Relaxed structures: In0.4375Ga0.5625Sb/In0.5Al0.5As0.4375Sb0.5625 on In0.375Al0.625Sb(001)

Each layer is strained to the substrate's lattice, and an alloy is one quasirandom cell.

Bulk In0.5Al0.5As0.4375Sb0.5625, strained in its (001) plane (8 Al, 7 As, 8 In and 9 Sb atoms), relaxed in r2SCAN+rVV10:
32
Lattice="8.9095 0 0 0 8.9095 0 0 0 11.8928" pbc="T T T"
Al 4.528 4.432 0.618
Al 4.446 0.023 0.716
In 0.028 0.024 0.844
Al 8.79 4.433 0.772
As 6.615 4.466 1.996
Sb 2.251 4.366 2.096
As 6.536 8.892 2.076
As 2.392 0.071 2.168
In 6.621 2.242 3.488
Al 2.287 2.114 3.561
In 6.549 6.66 3.552
In 2.354 6.753 3.661
Sb 0.068 2.181 5.041
Sb 4.382 2.302 5.159
As 4.49 6.626 5.235
Sb 8.872 6.726 5.153
Al 4.444 4.555 6.598
In 0.044 4.422 6.735
In 4.519 8.856 6.71
In 8.819 0.039 6.858
Sb 6.55 4.371 8.205
As 6.61 0.093 8.324
Sb 2.393 4.478 8.306
Sb 2.274 8.896 8.41
Al 6.512 2.139 9.721
In 6.553 6.756 9.748
Al 2.402 2.254 9.828
Al 2.391 6.66 9.869
Sb 8.877 2.298 11.08
As 4.492 2.198 11.229
Sb 0.07 6.611 11.193
As 4.396 6.707 11.336

A superlattice of the two layers (12 Al, 11 As, 14 Ga, 22 In and 37 Sb atoms), relaxed in r2SCAN:
96
Lattice="8.9095 0 0 0 8.9095 0 0 0 36.696" pbc="T T T"
In 8.906 4.45 0.786
Ga 4.461 4.56 0.776
Ga 4.481 8.805 0.83
In 8.872 8.906 0.84
Sb 2.33 4.552 2.345
Sb 6.579 4.456 2.384
Sb 2.313 8.799 2.378
Sb 6.585 8.902 2.465
In 2.282 2.236 3.937
Ga 6.603 2.254 3.917
Ga 2.265 6.659 3.939
Ga 6.644 6.651 3.916
Sb 8.793 2.317 5.432
Sb 8.901 6.597 5.364
Sb 4.463 6.673 5.47
Sb 4.553 2.228 5.588
Ga 4.482 4.487 7.008
Ga 8.865 4.483 6.987
Ga 4.492 8.87 7.004
In 8.866 8.887 7.005
Sb 2.229 4.454 8.432
Sb 2.329 0.004 8.517
Sb 6.661 4.548 8.549
Sb 6.572 8.811 8.636
In 6.623 2.247 10.191
In 2.295 2.255 10.18
In 2.277 6.658 10.17
Ga 6.614 6.657 10.173
Sb 8.801 6.676 11.652
Sb 0.007 2.231 11.779
Sb 4.548 6.662 11.859
Sb 4.457 2.241 11.981
Ga 4.494 4.49 13.427
In 8.864 4.499 13.406
Ga 4.482 8.871 13.411
In 8.88 8.863 13.388
Sb 2.318 4.565 14.933
Sb 2.311 8.796 14.949
Sb 6.596 8.902 15.028
Sb 6.584 4.463 15.063
In 2.265 2.237 16.508
Ga 6.625 2.21 16.524
Ga 2.283 6.668 16.538
Ga 6.625 6.7 16.548
Sb 8.804 2.296 18.038
Sb 8.909 6.621 17.959
Sb 4.452 6.708 18.114
Sb 4.543 2.207 18.155
Al 4.554 4.464 19.577
Al 8.791 4.487 19.557
In 0.003 8.887 19.636
Al 4.465 8.909 19.673
As 6.673 4.496 20.902
As 2.347 0.054 21.038
Sb 2.219 4.392 20.965
As 6.572 8.872 20.999
Al 2.259 2.119 22.421
In 6.661 2.249 22.378
In 6.584 6.66 22.493
In 2.331 6.755 22.57
Sb 0.082 2.184 23.959
Sb 4.379 2.307 24.01
As 4.484 6.628 24.13
Sb 8.885 6.729 24.104
Al 4.44 4.549 25.489
In 4.513 8.869 25.604
In 0.05 4.416 25.661
In 8.825 0.053 25.785
Sb 6.544 4.366 27.109
As 6.606 0.096 27.233
Sb 2.403 4.475 27.219
Sb 2.281 8.9 27.332
Al 6.516 2.141 28.634
Al 2.404 2.259 28.747
In 6.56 6.753 28.661
Al 2.393 6.656 28.787
Sb 8.88 2.308 30.008
As 4.495 2.2 30.133
Sb 0.074 6.603 30.132
As 4.401 6.707 30.247
Al 4.538 4.426 31.415
Al 4.445 0.031 31.515
Al 8.793 4.428 31.624
In 0.036 0.032 31.666
As 6.593 4.456 32.831
Sb 2.292 4.355 32.919
As 6.525 8.904 32.874
As 2.411 0.082 32.991
In 6.581 2.224 34.329
Al 2.333 2.118 34.407
In 6.5 6.681 34.352
In 2.409 6.748 34.468
Sb 0.07 2.196 35.814
Sb 8.873 6.701 35.844
Sb 4.392 2.212 36.101
As 4.497 6.694 36.117
